Relaxed point defects in Ba4InZnNb2O12 (P4/mmm)

Each is one defect in a periodic cell, named by the atoms that it adds and removes. Nearby atoms may have rearranged, and its site needn't be the most stable one. Unless it was free, the lattice is the bulk crystal's, which may come from another functional.

One O vacancy (Ba16In4Nb8O47Zn4), relaxed in r2SCAN:
79
Lattice="-11.6588 0 0 5.8294 5.8294 8.2448 0 23.3175 16.4897" pbc="T T T"
Ba -5.733 2.915 2.115
Ba -0.097 2.915 2.115
Zn -2.915 2.915 4.113
O -10.212 4.383 4.056
O -7.276 4.383 4.056
O -4.426 4.412 4.127
O -1.403 4.412 4.127
Ba -2.915 5.733 6.069
Ba -8.744 5.821 6.149
O -5.829 5.83 6.106
O -0.001 5.83 6.106
O -8.744 8.744 6.238
Nb -2.915 8.744 7.993
In -5.818 5.841 8.248
In -0.012 5.841 8.248
O -7.335 7.348 8.231
O 1.505 7.348 8.231
Nb -8.744 8.744 8.23
O -10.154 10.14 8.231
O -7.335 10.14 8.231
In -5.818 11.647 8.248
In -0.012 11.647 8.248
O -4.266 7.393 8.414
O -1.564 7.393 8.414
O -4.266 10.095 8.414
O -1.564 10.095 8.414
O 2.915 8.744 10.234
Ba 2.915 11.668 10.339
Ba -5.839 14.573 10.339
Ba 0.009 14.573 10.339
O -5.833 11.662 10.387
O 0.004 11.662 10.387
Ba -2.915 11.756 10.36
Zn -8.744 14.573 12.275
Nb -5.827 11.657 12.354
Nb -0.002 11.657 12.354
O -4.412 13.062 12.372
O -1.417 13.062 12.372
O 1.395 13.054 12.37
O 4.434 13.054 12.37
Zn -2.915 14.573 12.358
O -7.225 16.093 12.37
O -4.412 16.085 12.372
O -1.417 16.085 12.372
O 1.395 16.093 12.37
Ba -5.733 14.573 14.314
Ba -0.096 14.573 14.314
Ba -8.744 17.584 14.314
O 2.915 14.573 14.413
O -5.83 17.488 14.351
Ba -2.915 17.497 14.394
O 0.001 17.488 14.351
O -8.744 20.403 14.483
O -2.915 20.403 14.542
O -7.348 18.993 16.476
O -4.321 18.997 16.511
O -1.509 18.997 16.511
O 1.519 18.993 16.476
Nb -8.744 20.403 16.475
Nb -2.915 20.403 16.522
O -10.14 21.812 16.476
O -7.348 21.812 16.476
O -4.321 21.809 16.511
O -1.509 21.809 16.511
O -2.915 20.403 18.5
O 2.915 20.403 18.479
Ba 2.915 23.221 18.605
O -5.826 23.314 18.632
Ba -2.915 23.308 18.584
O -0.004 23.314 18.632
O -7.276 24.764 20.546
O 1.447 24.764 20.546
Nb -5.831 23.319 20.599
Nb 0.002 23.319 20.599
O -4.426 24.735 20.617
O -1.403 24.735 20.617
Zn 2.915 26.232 20.822
Ba -5.838 26.232 22.639
Ba 0.009 26.232 22.639
